Relaxed structures from a DFT study of HfCl4 adsorbed on hydroxylated rutile SnO2(110), with 4.7 terminal OH and 4.7 bridging OH per nm²

They can include metastable forms and reference structures, such as a clean host or a free molecule. Learned potentials proposed many of the starting structures, and made any amorphous part.

A slab (Cl4H24HfO108Sn48), relaxed in r2SCAN+rVV10 with the first 90 atoms held:
185
Lattice="11.7086 0 0 4.0184 10.9974 0 0 0 36" pbc="T T F"
H 0.828 0.143 5.003
H 3.453 1.976 5.006
H 6.062 3.806 5
H 8.692 5.643 5.003
H 11.317 7.475 5.007
H 13.927 9.304 5.001
O 2.922 1.295 5.444
O 5.537 3.125 5.444
O 8.164 4.962 5.444
O 10.786 6.794 5.445
O 13.402 8.622 5.445
O 4.319 10.459 5.444
H 6.565 1.755 5.693
H 9.187 3.588 5.692
H 11.807 5.422 5.694
H 2.718 7.256 5.695
H 5.341 9.089 5.694
H 7.963 10.921 5.693
O 7.095 1.01 6.107
O 9.716 2.843 6.107
O 12.337 4.676 6.109
O 3.249 6.51 6.108
O 5.871 8.343 6.108
O 8.492 10.176 6.108
O 9.669 0.12 7.24
O 12.29 1.953 7.241
O 3.202 3.786 7.242
O 5.824 5.619 7.24
O 8.445 7.452 7.241
O 11.066 9.284 7.242
Sn 2.659 1.777 7.392
Sn 5.279 3.61 7.392
Sn 7.901 5.443 7.391
Sn 10.522 7.275 7.392
Sn 13.143 9.109 7.392
Sn 4.056 10.942 7.392
Sn 8.5 1.793 7.465
Sn 11.122 3.626 7.466
Sn 2.034 5.459 7.466
Sn 4.655 7.292 7.465
Sn 7.277 9.125 7.465
Sn 9.898 10.958 7.466
O 4.719 1.633 7.638
O 7.339 3.466 7.635
O 9.961 5.299 7.638
O 12.582 7.132 7.638
O 3.494 8.965 7.635
O 6.116 10.798 7.637
O 7.262 0.776 8.745
O 9.883 2.609 8.745
O 12.504 4.442 8.746
O 3.417 6.274 8.745
O 6.038 8.107 8.745
O 8.659 9.94 8.746
O 11.658 0.071 9.449
O 2.571 1.904 9.449
O 5.192 3.738 9.449
O 7.813 5.571 9.449
O 10.434 7.403 9.45
O 13.056 9.236 9.45
Sn 1.314 0.911 10.747
O 5.114 1.058 10.712
Sn 3.936 2.744 10.747
O 7.735 2.891 10.712
Sn 6.556 4.577 10.747
O 10.356 4.724 10.713
Sn 9.178 6.41 10.747
O 12.977 6.557 10.713
Sn 11.799 8.243 10.747
O 3.89 8.39 10.713
Sn 14.42 10.076 10.748
O 6.511 10.223 10.714
Sn 7.173 0.904 10.802
Sn 9.794 2.737 10.802
Sn 12.415 4.57 10.802
Sn 3.328 6.403 10.802
Sn 5.949 8.236 10.802
Sn 8.57 10.069 10.803
O 9.226 0.759 10.857
O 11.847 2.592 10.857
O 2.76 4.425 10.857
O 5.381 6.258 10.858
O 8.002 8.091 10.858
O 10.623 9.924 10.857
O 2.657 1.782 12.054
O 5.278 3.615 12.054
O 7.899 5.448 12.054
O 10.52 7.28 12.055
O 13.141 9.114 12.055
O 4.054 10.947 12.054
O 7.126 0.971 12.847
O 9.748 2.805 12.846
O 12.37 4.634 12.848
O 3.284 6.465 12.848
O 5.905 8.3 12.849
O 8.526 10.135 12.849
O 9.643 0.165 14.049
Sn 11.698 0.015 14.101
Sn 2.61 1.848 14.099
Sn 8.469 1.844 14.149
O 12.265 1.996 14.056
Sn 5.231 3.68 14.101
O 3.175 3.826 14.062
Sn 7.855 5.516 14.102
O 5.801 5.659 14.068
Sn 10.473 7.346 14.099
O 8.421 7.495 14.056
Sn 13.096 9.18 14.097
O 11.038 9.328 14.058
Sn 5.847 0.012 14.156
O 4.668 1.695 14.18
O 7.29 3.53 14.19
Sn 11.087 3.675 14.154
O 9.91 5.361 14.182
Sn 13.705 5.509 14.159
O 12.528 7.194 14.178
Sn 4.623 7.343 14.161
O 3.447 9.028 14.174
Sn 7.247 9.179 14.155
O 6.067 10.862 14.182
O 3.354 6.354 15.446
O 7.197 0.882 15.451
O 9.811 2.705 15.455
O 12.427 4.527 15.458
O 5.995 8.196 15.451
O 8.599 10.039 15.462
O 13.018 9.287 16.141
O 11.628 0.125 16.152
O 2.549 1.941 16.161
O 5.168 3.759 16.159
O 7.8 5.614 16.166
O 10.391 7.439 16.159
O 3.86 8.457 17.246
O 5.106 1.136 17.349
O 12.931 6.602 17.261
O 6.492 10.28 17.326
Sn 1.293 0.943 17.433
Sn 3.9 2.787 17.446
O 7.701 2.947 17.404
Sn 6.52 4.629 17.423
O 10.284 4.749 17.374
Sn 11.777 8.27 17.422
Sn 14.396 10.1 17.433
Sn 7.151 0.955 17.506
Sn 9.759 2.769 17.516
Sn 12.364 4.628 17.524
Sn 3.278 6.467 17.507
Sn 9.154 6.453 17.458
Sn 5.906 8.295 17.512
Sn 8.545 10.139 17.527
O 9.211 0.776 17.57
O 11.829 2.615 17.624
O 2.717 4.45 17.62
O 5.344 6.3 17.556
O 10.614 9.949 17.601
O 7.992 8.142 17.682
O 5.213 3.717 18.745
O 2.681 1.752 18.805
O 7.815 5.551 18.759
O 10.553 7.237 18.802
O 13.164 9.046 18.757
O 4.084 10.921 18.769
H 11.062 6.487 19.233
H 13.671 8.313 19.216
H 3.198 1.05 19.277
H 4.546 10.223 19.294
O 2.923 6.87 19.444
O 7.146 1.137 19.549
O 11.969 5.003 19.466
O 5.466 8.587 19.461
O 8.445 10.68 19.478
O 9.574 2.814 19.568
H 5.57 3.518 19.644
H 7.9 5.107 19.637
H 6.375 0.658 19.905
H 3.738 7.189 19.862
H 10.31 3.314 19.961
H 12.767 5.192 19.978
H 6.191 8.436 20.075
H 8.359 9.97 20.122
Cl 6.969 3.969 21.111
Hf 8.425 1.852 21.203
Cl 13.798 10.91 21.185
Cl 6.761 0.915 22.598
Cl 9.852 3.06 22.646

A slab (Cl4H24HfO108Sn48), relaxed in r2SCAN+rVV10 with the first 90 atoms held:
185
Lattice="11.7086 0 0 4.0184 10.9974 0 0 0 36" pbc="T T F"
H 0.828 0.143 5.003
H 3.453 1.976 5.006
H 6.062 3.806 5
H 8.692 5.643 5.003
H 11.317 7.475 5.007
H 13.927 9.304 5.001
O 2.922 1.295 5.444
O 5.537 3.125 5.444
O 8.164 4.962 5.444
O 10.786 6.794 5.445
O 13.402 8.622 5.445
O 4.319 10.459 5.444
H 6.565 1.755 5.693
H 9.187 3.588 5.692
H 11.807 5.422 5.694
H 2.718 7.256 5.695
H 5.341 9.089 5.694
H 7.963 10.921 5.693
O 7.095 1.01 6.107
O 9.716 2.843 6.107
O 12.337 4.676 6.109
O 3.249 6.51 6.108
O 5.871 8.343 6.108
O 8.492 10.176 6.108
O 9.669 0.12 7.24
O 12.29 1.953 7.241
O 3.202 3.786 7.242
O 5.824 5.619 7.24
O 8.445 7.452 7.241
O 11.066 9.284 7.242
Sn 2.659 1.777 7.392
Sn 5.279 3.61 7.392
Sn 7.901 5.443 7.391
Sn 10.522 7.275 7.392
Sn 13.143 9.109 7.392
Sn 4.056 10.942 7.392
Sn 8.5 1.793 7.465
Sn 11.122 3.626 7.466
Sn 2.034 5.459 7.466
Sn 4.655 7.292 7.465
Sn 7.277 9.125 7.465
Sn 9.898 10.958 7.466
O 4.719 1.633 7.638
O 7.339 3.466 7.635
O 9.961 5.299 7.638
O 12.582 7.132 7.638
O 3.494 8.965 7.635
O 6.116 10.798 7.637
O 7.262 0.776 8.745
O 9.883 2.609 8.745
O 12.504 4.442 8.746
O 3.417 6.274 8.745
O 6.038 8.107 8.745
O 8.659 9.94 8.746
O 11.658 0.071 9.449
O 2.571 1.904 9.449
O 5.192 3.738 9.449
O 7.813 5.571 9.449
O 10.434 7.403 9.45
O 13.056 9.236 9.45
Sn 1.314 0.911 10.747
O 5.114 1.058 10.712
Sn 3.936 2.744 10.747
O 7.735 2.891 10.712
Sn 6.556 4.577 10.747
O 10.356 4.724 10.713
Sn 9.178 6.41 10.747
O 12.977 6.557 10.713
Sn 11.799 8.243 10.747
O 3.89 8.39 10.713
Sn 14.42 10.076 10.748
O 6.511 10.223 10.714
Sn 7.173 0.904 10.802
Sn 9.794 2.737 10.802
Sn 12.415 4.57 10.802
Sn 3.328 6.403 10.802
Sn 5.949 8.236 10.802
Sn 8.57 10.069 10.803
O 9.226 0.759 10.857
O 11.847 2.592 10.857
O 2.76 4.425 10.857
O 5.381 6.258 10.858
O 8.002 8.091 10.858
O 10.623 9.924 10.857
O 2.657 1.782 12.054
O 5.278 3.615 12.054
O 7.899 5.448 12.054
O 10.52 7.28 12.055
O 13.141 9.114 12.055
O 4.054 10.947 12.054
O 7.125 0.975 12.846
O 9.748 2.806 12.85
O 12.367 4.635 12.846
O 3.283 6.471 12.847
O 5.9 8.302 12.847
O 8.523 10.138 12.847
O 9.642 0.165 14.042
O 11.04 9.332 14.049
Sn 11.695 0.017 14.102
Sn 8.468 1.843 14.148
Sn 2.608 1.85 14.097
O 12.261 1.996 14.057
Sn 5.234 3.683 14.106
O 3.182 3.827 14.06
Sn 7.851 5.515 14.103
O 5.8 5.661 14.054
Sn 10.472 7.349 14.097
O 8.416 7.495 14.054
Sn 7.24 9.177 14.148
Sn 13.095 9.182 14.101
Sn 5.849 0.015 14.15
O 4.67 1.698 14.188
O 7.291 3.529 14.191
Sn 11.084 3.678 14.162
O 9.907 5.363 14.178
Sn 13.71 5.51 14.151
O 12.531 7.198 14.184
Sn 4.623 7.344 14.16
O 3.445 9.028 14.181
O 6.063 10.862 14.183
O 12.452 4.517 15.441
O 3.371 6.345 15.447
O 8.597 10.034 15.443
O 7.203 0.876 15.456
O 9.805 2.689 15.464
O 5.987 8.196 15.454
O 10.383 7.47 16.145
O 11.608 0.132 16.159
O 2.544 1.943 16.153
O 5.18 3.781 16.173
O 7.773 5.61 16.168
O 13.014 9.318 16.153
O 10.301 4.784 17.215
O 12.935 6.617 17.238
O 5.091 1.128 17.333
O 3.839 8.445 17.258
O 6.481 10.287 17.297
Sn 1.283 0.951 17.434
Sn 3.895 2.794 17.427
O 7.667 2.92 17.444
Sn 9.155 6.453 17.435
Sn 11.778 8.276 17.418
Sn 7.138 0.942 17.514
Sn 9.76 2.806 17.526
Sn 6.529 4.63 17.466
Sn 12.358 4.645 17.498
Sn 3.283 6.464 17.506
Sn 5.898 8.309 17.519
Sn 8.528 10.124 17.488
Sn 14.392 10.114 17.454
O 11.837 2.627 17.613
O 2.714 4.462 17.611
O 5.367 6.308 17.633
O 10.602 9.946 17.579
O 9.195 0.797 17.674
O 7.981 8.126 17.652
O 2.667 1.776 18.792
O 5.195 3.705 18.756
O 7.931 5.427 18.812
O 10.559 7.241 18.78
O 13.162 9.063 18.785
O 4.097 10.903 18.788
H 11.098 6.494 19.195
H 13.686 8.328 19.221
H 4.622 10.161 19.221
H 3.179 1.096 19.291
H 8.447 4.723 19.288
O 9.669 3.386 19.443
O 12.085 5.14 19.433
O 3.031 6.944 19.449
O 8.418 10.626 19.45
O 5.626 8.787 19.458
H 5.864 0.459 19.639
O 6.76 0.913 19.593
H 5.246 3.405 19.697
H 11.483 4.49 19.833
H 2.529 6.261 19.917
H 5.095 8.111 19.904
H 8.091 9.925 20.028
H 9.669 2.656 20.084
Cl 9.433 0.7 21.129
Cl 4.898 2.377 21.437
Hf 7.204 1.493 21.534
Cl 7.955 3.602 22.221
Cl 10.699 10.959 23.186

A slab (H24O108Sn48), relaxed in r2SCAN+rVV10 with the first 90 atoms held:
180
Lattice="11.7086 0 0 4.0184 10.9974 0 0 0 32" pbc="T T F"
H 0.828 0.143 5.003
H 3.453 1.976 5.006
H 6.062 3.806 5
H 8.692 5.643 5.003
H 11.317 7.475 5.007
H 13.927 9.304 5.001
O 2.922 1.295 5.444
O 5.537 3.125 5.444
O 8.164 4.962 5.444
O 10.786 6.794 5.445
O 13.402 8.622 5.445
O 4.319 10.459 5.444
H 6.565 1.755 5.693
H 9.187 3.588 5.692
H 11.807 5.422 5.694
H 2.718 7.256 5.695
H 5.341 9.089 5.694
H 7.963 10.921 5.693
O 7.095 1.01 6.107
O 9.716 2.843 6.107
O 12.337 4.676 6.109
O 3.249 6.51 6.108
O 5.871 8.343 6.108
O 8.492 10.176 6.108
O 9.669 0.12 7.24
O 12.29 1.953 7.241
O 3.202 3.786 7.242
O 5.824 5.619 7.24
O 8.445 7.452 7.241
O 11.066 9.284 7.242
Sn 2.659 1.777 7.392
Sn 5.279 3.61 7.392
Sn 7.901 5.443 7.391
Sn 10.522 7.275 7.392
Sn 13.143 9.109 7.392
Sn 4.056 10.942 7.392
Sn 8.5 1.793 7.465
Sn 11.122 3.626 7.466
Sn 2.034 5.459 7.466
Sn 4.655 7.292 7.465
Sn 7.277 9.125 7.465
Sn 9.898 10.958 7.466
O 4.719 1.633 7.638
O 7.339 3.466 7.635
O 9.961 5.299 7.638
O 12.582 7.132 7.638
O 3.494 8.965 7.635
O 6.116 10.798 7.637
O 7.262 0.776 8.745
O 9.883 2.609 8.745
O 12.504 4.442 8.746
O 3.417 6.274 8.745
O 6.038 8.107 8.745
O 8.659 9.94 8.746
O 11.658 0.071 9.449
O 2.571 1.904 9.449
O 5.192 3.738 9.449
O 7.813 5.571 9.449
O 10.434 7.403 9.45
O 13.056 9.236 9.45
Sn 1.314 0.911 10.747
O 5.114 1.058 10.712
Sn 3.936 2.744 10.747
O 7.735 2.891 10.712
Sn 6.556 4.577 10.747
O 10.356 4.724 10.713
Sn 9.178 6.41 10.747
O 12.977 6.557 10.713
Sn 11.799 8.243 10.747
O 3.89 8.39 10.713
Sn 14.42 10.076 10.748
O 6.511 10.223 10.714
Sn 7.173 0.904 10.802
Sn 9.794 2.737 10.802
Sn 12.415 4.57 10.802
Sn 3.328 6.403 10.802
Sn 5.949 8.236 10.802
Sn 8.57 10.069 10.803
O 9.226 0.759 10.857
O 11.847 2.592 10.857
O 2.76 4.425 10.857
O 5.381 6.258 10.858
O 8.002 8.091 10.858
O 10.623 9.924 10.857
O 2.657 1.782 12.054
O 5.278 3.615 12.054
O 7.899 5.448 12.054
O 10.52 7.28 12.055
O 13.141 9.114 12.055
O 4.054 10.947 12.054
O 9.739 2.806 12.849
O 12.368 4.639 12.846
O 3.282 6.472 12.85
O 5.902 8.304 12.85
O 8.523 10.141 12.85
O 7.122 0.979 12.851
O 9.641 0.165 14.047
O 12.258 1.996 14.042
O 8.417 7.499 14.044
O 11.042 9.33 14.049
Sn 11.694 0.017 14.101
Sn 2.603 1.852 14.094
Sn 5.231 3.682 14.098
Sn 11.083 3.677 14.148
O 3.178 3.831 14.055
Sn 7.852 5.52 14.095
O 5.797 5.661 14.055
Sn 10.47 7.353 14.099
Sn 13.094 9.184 14.102
Sn 5.849 0.015 14.16
O 4.664 1.7 14.194
Sn 8.463 1.843 14.165
O 7.288 3.534 14.193
O 9.909 5.365 14.182
Sn 13.708 5.513 14.155
O 12.53 7.197 14.184
Sn 4.624 7.346 14.159
O 3.443 9.029 14.188
Sn 7.241 9.18 14.16
O 6.062 10.864 14.18
O 12.447 4.512 15.443
O 7.206 0.858 15.468
O 9.822 2.696 15.457
O 3.364 6.355 15.456
O 5.98 8.19 15.462
O 8.608 10.026 15.452
O 2.506 1.972 16.146
O 7.773 5.65 16.149
O 11.613 0.131 16.156
O 5.153 3.797 16.162
O 10.382 7.471 16.152
O 13.019 9.303 16.158
O 12.912 6.612 17.234
O 6.483 10.307 17.241
O 5.077 1.152 17.299
O 7.661 2.961 17.302
O 10.298 4.787 17.275
O 3.848 8.452 17.31
Sn 1.275 0.955 17.439
Sn 3.884 2.788 17.405
Sn 6.53 4.645 17.411
Sn 9.147 6.466 17.439
Sn 11.767 8.289 17.427
Sn 14.391 10.123 17.45
Sn 7.132 0.965 17.546
Sn 9.737 2.809 17.515
Sn 12.358 4.639 17.495
Sn 3.267 6.483 17.513
Sn 5.902 8.318 17.53
Sn 8.524 10.147 17.506
O 9.212 0.802 17.636
O 2.725 4.457 17.641
O 7.979 8.133 17.65
O 10.591 9.952 17.629
O 11.818 2.632 17.655
O 5.352 6.304 17.662
O 2.687 1.752 18.793
O 5.259 3.642 18.813
O 7.92 5.411 18.794
O 10.551 7.245 18.794
O 13.17 9.062 18.792
O 4.091 10.902 18.798
H 3.21 1.004 19.205
H 8.444 4.662 19.206
H 11.079 6.503 19.21
H 13.689 8.318 19.219
H 4.629 10.147 19.209
H 4.843 4.252 19.439
O 12.125 5.125 19.45
O 7.001 1.151 19.531
O 9.487 3.277 19.465
O 2.918 6.83 19.46
O 5.616 8.818 19.456
O 8.168 10.541 19.457
H 6.458 1.929 19.707
H 13.952 6.202 19.767
H 6.452 9.14 19.828
H 8.994 2.564 19.899
H 11.615 4.442 19.908
H 9.004 10.749 19.9
